Relaxed point defects in Ba4In2Te2S5 (P4/mbm)

Each is one defect in a periodic cell, named by the atoms that it adds and removes. Nearby atoms may have rearranged, and its site needn't be the most stable one. Unless it was free, the lattice is the bulk crystal's, which may come from another functional.

S in place of one Ba atom (Ba15In8S21Te8, charge +2), relaxed in r2SCAN+rVV10:
52
Lattice="-8.3698 -8.3698 0 8.3698 -8.3698 0 0 -8.3698 11.0419" pbc="T T T"
Ba -1.047 -13.573 0
S 3.852 -12.391 0.047
S 2.181 -9.711 0.706
S 5.32 -7.129 2.018
S 1.144 -5.684 2.029
S 6.9 -11.302 2.065
S -5.546 -9.681 2.121
S -2.863 -7.108 2.058
S -1.33 -11.1 2.225
S 1.311 -14.017 2.335
S 2.448 -9.973 2.778
Ba -0.103 -16.769 3.082
Ba -4.206 -12.54 3.093
Ba 4.167 -12.704 3.319
Ba -0.204 -8.339 3.486
In -0.079 -4.24 3.636
In 0.015 -12.499 3.721
In -4.247 -8.374 3.714
In 4.141 -8.292 3.771
Te -1.658 -14.092 5.427
Te -6.873 -11.025 5.369
Te -5.776 -15.148 5.534
Te 2.622 -15.114 5.46
Te 6.794 -14.045 5.528
Te -2.701 -9.87 5.538
Te 5.666 -9.899 5.486
Te 1.446 -11.03 5.686
In 0.014 -20.847 7.305
In -4.181 -16.671 7.309
In 4.221 -16.535 7.265
In -0.187 -12.633 7.3
Ba 0.017 -16.766 7.574
Ba -4.342 -12.408 7.775
Ba 4.201 -12.45 7.865
Ba -0.041 -8.342 7.907
S 2.819 -17.845 8.737
S -7.023 -13.928 8.748
S -1.312 -19.452 8.801
S -2.816 -15.416 8.935
S 5.583 -15.254 8.864
S 1.077 -13.991 8.915
S -1.452 -11.283 8.904
S 2.872 -9.621 8.887
Ba 3.017 -15.177 10.823
Ba 5.486 -17.898 10.908
S -4.168 -20.825 11.008
S 1.961 -19.946 10.996
Ba -2.918 -18.085 11.028
S 8.312 -16.69 11.02
Ba -5.611 -15.464 11.04
Ba -1.409 -13.74 11.019
Ba 1.268 -11.193 11

S in place of one Ba atom (Ba15In8S21Te8, charge +4), relaxed in r2SCAN+rVV10:
52
Lattice="-8.3698 -8.3698 0 8.3698 -8.3698 0 0 -8.3698 11.0419" pbc="T T T"
Ba -2.896 -9.798 0.006
Ba -1.108 -13.608 0.052
S -4.135 -12.625 0.059
Ba 5.766 -9.519 0.117
Ba -1.176 -5.57 0.06
Ba 1.37 -2.907 0.059
S 0.983 -10.596 0.162
Ba 3.005 -7.073 0.193
S -5.443 -9.647 2.113
S -2.88 -7.009 2.096
S -2.712 -15.355 2.23
S 1.482 -13.792 2.154
S 6.864 -11.364 2.167
S 1.264 -5.602 2.192
S -1.4 -11.208 2.303
S 2.972 -9.678 2.423
Ba 0.2 -16.655 3.142
Ba -4.181 -12.534 3.159
Ba 0.023 -8.477 3.28
Ba 4.121 -12.598 3.462
In 0.101 -12.501 3.721
In 4.707 -8.66 3.656
In -4.146 -8.351 3.724
In -0.118 -4.295 3.71
Te -6.856 -11.034 5.304
Te 2.627 -15.255 5.548
Te -1.449 -14.154 5.474
Te -2.624 -9.939 5.502
Te -1.58 -5.835 5.538
Te 1.555 -11.052 5.673
Te -2.555 -18.359 5.754
Te -5.916 -15.119 5.941
In -0.013 -20.86 7.135
In 4.18 -16.807 7.283
In -4.159 -16.804 7.418
In 0.028 -12.691 7.386
Ba -3.891 -12.634 7.528
Ba -0.085 -16.743 7.758
Ba -0.129 -8.582 7.903
Ba 4.139 -12.703 7.99
S -6.688 -14.183 8.103
S 2.555 -18.587 8.306
S -1.353 -19.72 8.758
S 2.866 -9.725 8.948
S 5.38 -15.608 9.007
S -2.881 -15.376 8.989
S 1.278 -14.05 9.012
S -1.394 -11.431 9.035
S 2.834 -18.796 10.386
S 0.085 -24.982 11.003
S 0.167 -17.083 11.016
Ba -5.503 -15.468 11.019

S in place of one Ba atom (Ba15In8S21Te8, charge -2), relaxed in r2SCAN+rVV10:
52
Lattice="-8.3698 -8.3698 0 8.3698 -8.3698 0 0 -8.3698 11.0419" pbc="T T T"
Ba -1.056 -13.537 0.011
Ba -2.723 -9.777 0.035
S -4.125 -4.23 0.004
S 0.335 -10.254 0.362
S -2.747 -15.344 2.125
S 7.088 -11.248 2.145
S 3.004 -9.623 2.11
S -2.803 -7.166 2.143
S 1.262 -5.556 2.097
S 1.325 -13.936 2.249
S -5.48 -9.709 2.183
S -1.685 -11.37 2.583
Ba 4.108 -12.501 3.031
Ba 0.115 -8.625 2.984
Ba 0.033 -16.752 3.101
Ba -4.314 -12.675 3.195
In 4.305 -8.348 3.682
In -0.011 -4.246 3.724
In -0.039 -12.648 3.783
In -4.113 -8.438 3.768
Te 2.704 -15.217 5.521
Te -6.821 -11.053 5.504
Te 1.552 -11.059 5.523
Te 5.763 -9.938 5.471
Te 2.663 -6.878 5.487
Te -1.546 -5.798 5.459
Te -1.529 -14.212 5.606
Te -2.625 -9.941 5.615
In -0.039 -20.971 7.283
In -4.137 -16.771 7.271
In 0.001 -12.613 7.311
In 4.246 -16.721 7.377
Ba 0.098 -16.856 7.795
Ba 4.138 -12.598 7.875
Ba -0.002 -8.379 7.899
Ba -4.292 -12.515 8.019
S -1.531 -19.567 8.566
S -7.075 -13.966 8.783
S 2.878 -9.688 8.847
S 2.916 -18.015 8.931
S -2.848 -15.479 8.885
S 5.593 -15.347 8.92
S 1.298 -13.917 8.921
S -1.28 -11.263 8.887
S 0.13 -16.647 10.836
S -4.153 -20.915 11.029
Ba 5.494 -18.065 11.032
S -8.351 -16.713 11.033
Ba -5.478 -15.411 11.029
Ba 3.032 -15.419 11.024
Ba -1.353 -13.855 11.039
Ba 1.354 -11.227 11.033

S in place of one Ba atom (Ba15In8S21Te8, charge -4), loosely relaxed in r2SCAN+rVV10:
52
Lattice="-8.3698 -8.3698 0 8.3698 -8.3698 0 0 -8.3698 11.0419" pbc="T T T"
Ba -0.954 -13.62 0.012
S -4.138 -12.539 0.029
Ba -1.319 -5.475 0.012
Ba 1.358 -2.865 0.029
Ba 5.521 -9.665 0.063
S -8.335 -8.395 0.055
S -0.024 -8.208 0.141
Ba 2.904 -7.032 0.063
S -4.085 -4.227 0.142
S 2.867 -9.657 2.022
S -2.787 -15.344 2.081
S 7.107 -11.253 2.204
S -5.45 -9.679 2.179
S -2.857 -7.054 2.205
S 1.336 -5.417 2.208
S 1.359 -14.018 2.33
S -1.405 -11.229 2.33
Ba 4.137 -12.493 3.117
Ba 0.077 -8.42 3.111
Ba -0.009 -16.777 3.188
Ba -4.171 -12.577 3.181
In 4.18 -8.343 3.594
In -0.014 -12.611 3.752
In -4.147 -8.361 3.775
In -0.01 -4.195 3.866
Te 5.666 -9.877 5.369
Te 2.664 -6.854 5.428
Te -1.574 -14.165 5.532
Te 1.545 -19.361 5.592
Te 2.673 -15.198 5.559
Te 6.874 -14.059 5.633
Te 1.51 -11.064 5.551
Te -2.629 -9.916 5.561
In -4.171 -16.76 7.263
In 4.398 -16.549 7.338
In -0.093 -12.65 7.324
In 0.019 -20.823 7.715
Ba 4.02 -12.652 7.889
Ba -0.062 -8.542 7.874
Ba 0.179 -17.083 8.235
S -1.968 -19.356 8.291
Ba -4.649 -12.373 8.283
S -6.955 -14.45 8.498
S 2.839 -9.724 8.836
S -2.898 -15.457 8.889
S 5.712 -15.232 8.928
S 1.258 -13.89 8.938
S -1.35 -11.3 8.918
S 3.155 -17.759 8.984
S 0.93 -19.826 9.789
Ba -2.723 -18.115 10.994
Ba -5.488 -15.402 11.018

S in place of one Ba atom (Ba15In8S21Te8, charge +3, atomic moments summing to 0.6 μB), relaxed in r2SCAN+rVV10:
52
Lattice="-8.3698 -8.3698 0 8.3698 -8.3698 0 0 -8.3698 11.0419" pbc="T T T"
S -0.07 -16.632 0.002
Ba -5.606 -7.078 0.005
S 3.872 -12.399 0.068
S 2.16 -9.745 0.742
S 6.955 -11.301 2.04
S -2.83 -7.11 2.044
S 5.313 -7.13 2.012
S 1.158 -5.688 2.02
S -5.549 -9.69 2.09
S -1.283 -11.152 2.194
S 1.516 -14.065 2.671
S 2.461 -10 2.798
Ba -0.146 -16.829 3.096
Ba -4.227 -12.557 3.072
Ba 4.321 -12.635 3.344
Ba -0.174 -8.326 3.46
In -0.045 -4.249 3.638
In -4.219 -8.399 3.651
In -0.002 -12.447 3.798
In 4.133 -8.274 3.778
Te 2.535 -15.126 5.273
Te -1.674 -14.074 5.436
Te -6.868 -11.017 5.366
Te -5.792 -15.136 5.53
Te 6.81 -14.046 5.534
Te -2.71 -9.863 5.509
Te 5.657 -9.883 5.495
Te 1.446 -10.996 5.722
In 0.022 -20.83 7.301
In -4.207 -16.656 7.309
In 4.224 -16.601 7.266
In -0.197 -12.614 7.315
Ba -0.054 -16.751 7.559
Ba -4.345 -12.443 7.778
Ba 4.172 -12.432 7.859
Ba -0.029 -8.323 7.899
S 2.741 -17.838 8.699
S -1.335 -19.454 8.786
S 5.545 -15.275 8.828
S -7.037 -13.913 8.768
S -5.507 -17.97 8.9
S -2.839 -15.402 8.932
S 1.085 -13.995 8.884
S -1.466 -11.26 8.906
Ba 2.992 -15.191 10.822
Ba 5.48 -17.899 10.921
Ba -1.117 -21.928 10.999
S -4.175 -20.837 10.987
S 1.964 -19.993 11.025
Ba -2.918 -18.085 11.016
Ba -1.386 -13.754 11.001
Ba 1.264 -11.188 10.98

S in place of one Ba atom (Ba15In8S21Te8, charge -1, atomic moments summing to 0.6 μB), loosely relaxed in r2SCAN+rVV10:
52
Lattice="-8.3698 -8.3698 0 8.3698 -8.3698 0 0 -8.3698 11.0419" pbc="T T T"
Ba 3.019 -7.056 0
Ba -1.359 -5.491 0.006
S 0.329 -10.442 0.536
S -2.748 -15.313 2.112
S 7.091 -11.244 2.132
S 2.999 -9.589 2.134
S -2.789 -7.161 2.135
S 1.283 -5.544 2.098
S 1.299 -13.878 2.207
S -5.469 -9.693 2.152
S -1.558 -11.179 2.512
Ba 4.116 -12.486 3.031
Ba 0.036 -16.729 3.077
Ba -4.265 -12.623 3.156
Ba 0.157 -8.477 3.156
In 4.326 -8.311 3.686
In -0.01 -4.227 3.716
In -0.002 -12.595 3.782
In -4.112 -8.423 3.753
Te -5.672 -15.211 5.496
Te 2.687 -15.217 5.498
Te -1.552 -14.159 5.549
Te -6.811 -11.043 5.485
Te 5.776 -9.936 5.456
Te -1.543 -5.794 5.451
Te 1.563 -11.056 5.566
Te -2.642 -9.948 5.606
In -0.019 -20.97 7.265
In -4.126 -16.776 7.266
In -0.007 -12.649 7.324
In 4.192 -16.738 7.369
Ba 0.064 -16.87 7.778
Ba 4.148 -12.623 7.872
Ba -0.005 -8.396 7.912
Ba -4.287 -12.516 8.003
S -1.496 -19.586 8.602
S -7.068 -13.976 8.763
S 2.875 -18.038 8.939
S -2.81 -15.493 8.879
S 5.561 -15.38 8.903
S 1.257 -14.005 8.935
S -1.271 -11.286 8.896
S 2.899 -9.696 8.851
Ba -1.073 -21.975 10.993
S -4.155 -20.932 11.027
Ba -2.861 -18.142 11.007
Ba 5.494 -18.066 11.022
S 0.083 -16.889 10.959
S -8.352 -16.716 11.023
Ba -5.493 -15.38 11.025
S -4.122 -12.589 11.039
Ba 1.334 -11.229 11.028

S in place of one Ba atom (Ba15In8S21Te8, charge -3, atomic moments summing to 0.6 μB), loosely relaxed in r2SCAN+rVV10:
52
Lattice="-8.3698 -8.3698 0 8.3698 -8.3698 0 0 -8.3698 11.0419" pbc="T T T"
Ba -5.436 -7.066 0.023
Ba 2.915 -7.061 0.046
Ba -1.313 -5.439 0.047
S -4.141 -4.227 0.041
Ba 1.409 -2.863 0.033
Ba -1.02 -13.792 0.117
Ba 5.505 -9.707 0.055
S -8.316 -8.425 0.064
S 0.013 -8.139 0.111
S 2.82 -9.675 2.008
S -2.828 -15.395 2.131
S 7.104 -11.264 2.22
S -5.459 -9.702 2.235
S -2.856 -7.061 2.222
S 1.355 -5.411 2.216
S 1.355 -14.037 2.355
S -1.409 -11.228 2.364
Ba 4.112 -12.498 3.061
Ba 0.06 -8.419 3.089
Ba -0.002 -16.8 3.203
Ba -4.154 -12.569 3.164
In 4.089 -8.361 3.605
In 0.007 -12.591 3.768
In -4.126 -8.385 3.805
In 0.018 -4.188 3.876
Te 5.636 -9.891 5.343
Te 1.555 -11.043 5.549
Te 2.645 -6.827 5.47
Te 1.574 -19.374 5.65
Te 2.684 -15.234 5.6
Te -1.544 -14.16 5.562
Te -2.584 -9.921 5.595
Te 6.887 -14.068 5.662
In -4.15 -16.742 7.261
In -0.024 -12.605 7.315
In 4.308 -16.711 7.399
In 0.053 -20.838 7.626
Ba 4.074 -12.67 7.897
Ba 0.004 -8.436 7.921
S -1.928 -19.15 8.006
Ba 0.191 -16.873 8.14
Ba -4.277 -12.529 8.059
S -6.895 -14.233 8.668
S -2.845 -15.44 8.873
S 1.302 -13.848 8.947
S -1.284 -11.26 8.915
S 2.885 -9.689 8.854
S 3.054 -17.996 9.005
S 5.623 -15.344 8.96
S 0.057 -19.623 9.84
Ba -2.604 -18.16 10.911
S -4.077 -20.922 11.033

S in place of one In atom (Ba16In7S21Te8, charge +3), loosely relaxed in r2SCAN+rVV10:
52
Lattice="-8.3698 -8.3698 0 8.3698 -8.3698 0 0 -8.3698 11.0419" pbc="T T T"
Ba 5.512 -9.689 0.002
Ba 2.863 -7.048 0.007
S 0.009 -16.702 0.089
S -4.142 -12.546 0.093
Ba -2.875 -9.757 0.097
Ba -5.573 -7.057 0.104
S 7.065 -11.265 2.137
S 2.842 -9.726 2.13
S -2.902 -7.095 2.105
S 1.285 -5.48 2.138
S -5.511 -9.705 2.191
S -2.846 -15.412 2.263
S 1.14 -13.68 2.36
S -1.115 -11.407 2.371
Ba 4.311 -12.563 3.109
Ba -0.005 -8.249 3.111
Ba -0.055 -16.877 3.206
Ba -4.31 -12.616 3.207
S -0.042 -12.599 3.596
In 4.148 -8.419 3.717
In -4.186 -8.378 3.756
In -0.027 -4.207 3.758
Te 1.403 -11.156 5.228
Te 1.525 -19.4 5.532
Te 2.63 -15.161 5.495
Te 6.8 -14.122 5.525
Te 5.656 -10.022 5.513
Te -2.606 -9.92 5.509
Te 2.535 -6.893 5.493
Te -1.735 -14.296 5.898
In -4.214 -16.756 7.174
In -0.027 -20.959 7.317
In 4.228 -16.687 7.254
In 0.024 -12.541 7.288
Ba 0.168 -16.847 7.886
Ba -4.294 -12.38 7.884
Ba 4.249 -12.576 7.964
Ba -0.029 -8.293 7.964
S -2.531 -15.08 8.108
S -1.261 -11.195 8.848
S -1.301 -19.609 8.912
S 2.947 -17.971 8.905
S 5.514 -15.403 8.883
S -7.045 -13.86 8.915
S 1.378 -13.817 8.853
S -5.306 -17.847 9.014
Ba 1.349 -19.571 10.944
Ba -1.351 -22.273 11.032
S -0.076 -16.751 11.01
Ba -1.306 -13.853 10.986
S -4.195 -12.629 11.007
Ba 1.332 -11.224 11.035

S in place of one In atom (Ba16In7S21Te8, charge +1), loosely relaxed in r2SCAN+rVV10:
52
Lattice="-8.3698 -8.3698 0 8.3698 -8.3698 0 0 -8.3698 11.0419" pbc="T T T"
S 0.023 -16.705 0.039
S 4.161 -12.567 0.039
S -0.028 -8.405 0.05
Ba -1.31 -5.491 0
Ba 1.322 -2.86 0
S -4.139 -12.52 0.051
S -2.877 -15.442 2.14
S 2.868 -9.688 2.141
S 1.184 -13.704 2.218
S 7.061 -11.234 2.161
S -5.488 -9.681 2.168
S -2.872 -7.07 2.164
S 1.314 -5.484 2.165
S -1.114 -11.435 2.307
Ba -0.046 -16.785 3.171
Ba -4.22 -12.604 3.183
Ba 4.255 -12.505 3.164
Ba 0.055 -8.312 3.174
S 0.04 -12.594 3.528
In 4.185 -8.381 3.728
In -4.184 -8.371 3.759
In 0.005 -4.171 3.76
Te 1.549 -19.358 5.532
Te 2.617 -15.159 5.491
Te 1.565 -10.988 5.498
Te -2.617 -9.934 5.507
Te 5.718 -9.93 5.529
Te 2.627 -6.829 5.515
Te -1.547 -5.732 5.522
Te -1.629 -14.186 5.573
In 4.184 -16.724 7.241
In -0.014 -12.58 7.212
In 0.002 -20.924 7.294
In -4.193 -16.732 7.279
Ba -0.012 -16.714 7.909
Ba -4.172 -12.554 7.909
Ba 4.164 -12.55 7.915
Ba -0.007 -8.378 7.914
S 2.882 -18.024 8.844
S 5.486 -15.423 8.846
S -1.31 -19.614 8.889
S -2.911 -15.44 8.91
S -7.053 -13.867 8.887
S 1.307 -13.856 8.865
S -1.291 -11.258 8.855
S 2.858 -9.675 8.859
Ba -1.345 -22.27 10.966
Ba 1.353 -19.57 10.953
Ba 5.508 -18.055 11.019
Ba -2.88 -18.027 11.016
Ba -5.481 -15.42 11.034
Ba 2.868 -15.416 11.03

S in place of one In atom (Ba16In7S21Te8, charge +2, atomic moments summing to 0.6 μB), loosely relaxed in r2SCAN+rVV10:
52
Lattice="-8.3698 -8.3698 0 8.3698 -8.3698 0 0 -8.3698 11.0419" pbc="T T T"
S -0.002 -16.728 0.054
S -4.171 -12.554 0.059
Ba -2.86 -9.776 0.129
Ba -5.594 -7.045 0.138
S 7.045 -11.276 2.138
S 2.847 -9.724 2.139
S -2.901 -7.096 2.132
S 1.275 -5.501 2.138
S -2.865 -15.432 2.209
S -5.517 -9.71 2.192
S 1.093 -13.754 2.297
S -1.199 -11.461 2.322
Ba 4.234 -12.54 3.139
Ba 0.022 -8.329 3.14
Ba -0.065 -16.849 3.176
Ba -4.285 -12.627 3.18
S -0.062 -12.626 3.544
In 4.161 -8.41 3.718
In -0.04 -4.222 3.749
In -4.194 -8.387 3.765
Te 2.612 -15.168 5.495
Te 6.793 -14.132 5.525
Te -6.856 -11.04 5.523
Te 5.732 -9.972 5.497
Te -2.617 -9.941 5.508
Te 2.586 -6.825 5.476
Te 1.622 -10.937 5.575
Te -1.671 -14.229 5.851
In -4.188 -16.735 7.162
In 4.215 -16.701 7.247
In -0.037 -20.966 7.312
In 0.078 -12.482 7.28
Ba 0.157 -16.839 7.88
Ba 4.199 -12.546 7.941
Ba -4.292 -12.395 7.882
Ba 0.005 -8.344 7.943
S -2.503 -15.052 8.076
S -1.313 -19.612 8.901
S 2.933 -17.985 8.903
S 5.509 -15.406 8.85
S -7.052 -13.868 8.908
S 1.336 -13.844 8.88
S -1.292 -11.23 8.874
S -5.244 -17.778 9.059
Ba -1.366 -22.287 11.001
Ba 1.333 -19.587 10.965
Ba 5.501 -18.065 11.036
S -0.077 -16.764 11.018
Ba 2.857 -15.427 11.04
Ba -1.323 -13.87 10.99
S -4.207 -12.632 11.016
Ba 1.326 -11.228 11.031

Te in place of one Ba atom (Ba15In8S20Te9, charge +2), loosely relaxed in r2SCAN+rVV10:
52
Lattice="-8.3698 -8.3698 0 8.3698 -8.3698 0 0 -8.3698 11.0419" pbc="T T T"
S 0.006 -16.743 0.127
S -4.197 -12.569 0.101
S 4.18 -12.557 0.1
S -1.284 -11.308 2.132
S 2.921 -9.637 2.132
S -2.96 -7.126 2.138
S 1.231 -5.422 2.133
S 1.14 -14.2 2.248
S 7.246 -10.848 2.248
S -5.874 -9.518 2.246
S -2.511 -15.631 2.251
Te -0.026 -16.784 2.468
Ba -0.015 -8.376 3.099
Ba 4.13 -12.578 3.203
Ba -4.192 -12.549 3.204
In -0.11 -12.683 3.778
In 4.303 -8.485 3.786
In -4.336 -8.288 3.789
In 0.091 -4.044 3.797
Te 1.499 -11.053 5.449
Te 2.673 -6.84 5.425
Te -1.542 -5.688 5.422
Te -2.701 -9.9 5.451
Te 1.61 -19.362 5.625
Te 2.604 -15.133 5.608
Te -1.633 -14.121 5.593
Te 5.722 -10.01 5.612
In 0.002 -20.966 7.294
In -4.226 -16.757 7.287
In 4.193 -16.718 7.299
In -0.041 -12.549 7.291
Ba -0.027 -8.381 7.669
Ba -0.024 -16.751 7.81
Ba -4.2 -12.562 7.927
Ba 4.166 -12.567 7.927
S -1.31 -19.642 8.883
S 2.88 -18.044 8.885
S 5.571 -15.466 8.894
S -2.898 -15.447 8.878
S -7.117 -13.98 8.884
S 1.29 -13.862 8.877
S -1.287 -11.178 8.895
S 2.765 -9.629 8.885
Ba -1.357 -22.169 11.008
Ba 1.299 -19.592 11.02
Ba -2.861 -18.066 11.011
Ba 5.404 -18.09 10.994
S -0.017 -16.75 11.019
Ba -5.431 -15.391 11
Ba 2.818 -15.436 11.019
Ba -1.333 -13.914 11.018
Ba 1.342 -11.332 10.983

Te in place of one Ba atom (Ba15In8S20Te9, charge -2), relaxed in r2SCAN+rVV10:
52
Lattice="-8.3698 -8.3698 0 8.3698 -8.3698 0 0 -8.3698 11.0419" pbc="T T T"
S -0.004 -16.724 0.013
S 0.029 -8.53 0.022
Ba -5.514 -7.011 0.005
Ba 1.303 -2.857 -0.001
Ba -1.151 -13.613 0.055
S -2.816 -15.351 2.128
S 7.058 -11.25 2.137
S 2.911 -9.603 2.137
S -2.834 -7.135 2.111
S 1.235 -5.559 2.111
S -5.511 -9.698 2.187
S 1.282 -13.97 2.281
S -1.641 -11.252 2.471
Ba 4.074 -12.475 3.024
Ba -0.028 -16.752 3.137
Ba 0.065 -8.512 3.147
Ba -4.29 -12.645 3.174
In -0.069 -12.586 3.74
In -4.133 -8.406 3.741
In 4.244 -8.353 3.716
In -0.026 -4.215 3.73
Te -5.724 -15.189 5.543
Te 2.692 -15.157 5.471
Te -6.828 -11.037 5.518
Te 1.521 -11.043 5.535
Te 5.721 -9.949 5.478
Te -1.538 -5.765 5.475
Te -1.567 -14.173 5.562
Te -2.57 -9.877 5.561
In -0.082 -20.925 7.337
In -4.142 -16.77 7.277
In 4.38 -16.548 7.259
In -0.041 -12.621 7.301
Ba 0.123 -16.933 7.94
Ba 4.049 -12.603 7.867
Ba 0.009 -8.343 7.931
Ba -4.3 -12.47 7.998
S -1.697 -19.51 8.465
S 3.082 -17.87 8.771
S -7.108 -13.909 8.835
S -2.833 -15.494 8.896
S 5.636 -15.247 8.909
S 1.238 -13.947 8.919
S -1.291 -11.252 8.887
S 2.86 -9.662 8.878
Te 0.924 -19.19 10.878
Ba -2.831 -18.183 11.033
Ba 5.475 -18.041 11.021
Ba 2.948 -15.451 11.032
Ba -1.352 -13.883 11.023
S -4.119 -12.588 11.024
S 4.136 -12.572 11.041

Te in place of one Ba atom (Ba15In8S20Te9, charge -4), relaxed in r2SCAN+rVV10:
52
Lattice="-8.3698 -8.3698 0 8.3698 -8.3698 0 0 -8.3698 11.0419" pbc="T T T"
Ba 1.428 -11.196 0.031
Ba -5.527 -7.093 0.091
Ba 1.224 -2.787 0.081
Ba -1.244 -13.911 0.164
Ba 5.609 -9.534 0.205
S 4.923 -6.749 1.776
S -1.428 -3.232 2.015
S 1.489 -13.614 2.121
S -5.364 -9.749 2.106
S 1.309 -5.498 2.132
S -1.281 -11.25 2.201
S -2.831 -7.115 2.176
S 3.09 -9.689 2.272
Ba -4.22 -12.536 3.098
Ba 0.183 -8.384 3.12
Ba 4.233 -12.551 3.16
Te -0.671 -16.623 3.602
In -4.264 -8.355 3.733
In 4.926 -8.407 3.657
In 0.03 -4.12 3.715
In 0.007 -12.664 3.776
Te -5.488 -15.288 5.356
Te 2.654 -15.129 5.54
Te 1.517 -10.948 5.503
Te -2.647 -9.878 5.501
Te -1.418 -5.819 5.491
Te -1.578 -13.986 5.643
Te -6.749 -11.101 5.555
Te 5.546 -10.432 5.832
In 0.055 -20.999 7.321
In -4.226 -16.863 7.251
In 4.231 -16.682 7.289
In -0.13 -12.332 7.323
Ba -0.115 -16.805 7.468
Ba -4.182 -12.551 7.923
Ba 0.024 -8.329 7.876
Ba 4.082 -12.604 7.977
S 2.825 -18.004 8.785
S -2.878 -15.516 8.819
S 1.176 -13.799 8.804
S 5.514 -15.375 8.888
S -6.948 -13.901 8.89
S 2.818 -9.654 8.939
S -1.185 -19.72 8.983
S -1.382 -11.103 8.995
Ba 2.739 -15.392 10.853
S 0.039 -8.312 10.871
Ba -2.835 -18.078 11.016
S 0.002 -16.788 11.036
Ba -1.326 -13.945 10.976
S -4.141 -12.571 10.991
S 4.123 -12.455 10.975

Te in place of one Ba atom (Ba15In8S20Te9, charge +1, atomic moments summing to 0.6 μB), loosely relaxed in r2SCAN+rVV10:
52
Lattice="-8.3698 -8.3698 0 8.3698 -8.3698 0 0 -8.3698 11.0419" pbc="T T T"
Ba -1.376 -13.82 0.002
Ba 5.392 -9.695 0.003
Ba -5.421 -7.042 0.015
S 4.188 -12.556 0.099
S 0.006 -16.744 0.185
S -1.263 -11.305 2.132
S -5.408 -9.738 2.103
S 5.366 -7.035 2.099
S 1.203 -5.421 2.126
S 2.851 -9.731 2.173
S -2.891 -7.038 2.179
S 1.152 -14.191 2.258
S 7.245 -10.838 2.275
Te -0.036 -16.803 2.537
Ba -4.188 -12.562 3.137
Ba -0.014 -8.378 3.096
Ba 4.124 -12.581 3.208
In 4.2 -8.411 3.747
In -0.095 -12.683 3.78
In -4.24 -8.36 3.75
In 0.09 -4.046 3.808
Te 6.829 -14.038 5.451
Te 1.502 -11.071 5.474
Te -2.632 -9.915 5.491
Te 2.6 -6.827 5.477
Te 1.619 -19.36 5.619
Te 2.622 -15.203 5.552
Te -1.641 -14.121 5.579
Te 5.697 -9.938 5.557
In 0.021 -20.969 7.311
In -4.246 -16.746 7.284
In 4.212 -16.728 7.29
In -0.058 -12.55 7.303
Ba -0.025 -8.38 7.717
Ba -0.022 -16.752 7.819
Ba -4.197 -12.565 7.942
Ba 4.167 -12.566 7.901
S -1.307 -19.641 8.873
S 2.895 -18.041 8.89
S -2.907 -15.451 8.882
S 5.574 -15.465 8.887
S -7.109 -13.971 8.927
S 1.286 -13.873 8.863
S -1.29 -11.185 8.932
S 2.757 -9.621 8.886
Ba 1.293 -19.602 11.015
Ba -2.859 -18.078 11.025
S -0.014 -16.75 11.013
Ba 2.827 -15.417 11.034
Ba -1.322 -13.91 11.004
S 4.171 -12.565 11.018
Ba 1.36 -11.31 11.016

Te in place of one Ba atom (Ba15In8S20Te9, charge -1, atomic moments summing to 0.6 μB), relaxed in r2SCAN+rVV10:
52
Lattice="-8.3698 -8.3698 0 8.3698 -8.3698 0 0 -8.3698 11.0419" pbc="T T T"
Te 1.112 -10.848 0.043
Ba 2.946 -7.069 0.017
S -2.77 -15.297 2.122
S 7.047 -11.245 2.128
S -5.501 -9.683 2.148
S -2.821 -7.128 2.121
S 1.249 -5.533 2.105
S 1.306 -13.917 2.24
S -1.467 -11.185 2.346
S 2.982 -9.527 2.263
Ba -0.006 -16.732 3.096
Ba -4.222 -12.575 3.136
Ba 4.1 -12.456 3.052
Ba 0.094 -8.442 3.19
In -0.024 -12.562 3.745
In -4.152 -8.392 3.73
In -0.034 -4.208 3.724
In 4.336 -8.242 3.773
Te -2.606 -18.284 5.514
Te 2.654 -15.187 5.482
Te -5.695 -15.143 5.541
Te -1.561 -14.129 5.535
Te -6.833 -11.034 5.493
Te -2.656 -9.93 5.55
Te -1.569 -5.776 5.466
Te 1.537 -11.029 5.557
In -0.052 -20.943 7.289
In -4.166 -16.754 7.283
In 4.202 -16.687 7.295
In -0.035 -12.609 7.317
Ba 0.012 -16.85 7.837
Ba 4.095 -12.606 7.872
Ba -0.038 -8.387 7.912
Ba -4.293 -12.532 7.968
S -1.576 -19.575 8.592
S 2.881 -18.027 8.845
S -7.107 -13.979 8.766
S -2.84 -15.485 8.912
S 5.514 -15.381 8.899
S 1.228 -13.966 8.928
S -1.33 -11.278 8.902
S 2.858 -9.679 8.861
Ba -1.14 -22.018 11.003
S 4.164 -20.928 11.031
Ba -2.893 -18.144 11.015
Ba 5.447 -18.036 11.038
S 0.063 -17.003 11.023
S 8.348 -16.729 11.027
Ba -5.535 -15.383 11.028
Ba -1.393 -13.848 11.039
S 4.16 -12.57 11.024
Ba 1.299 -11.227 11.031
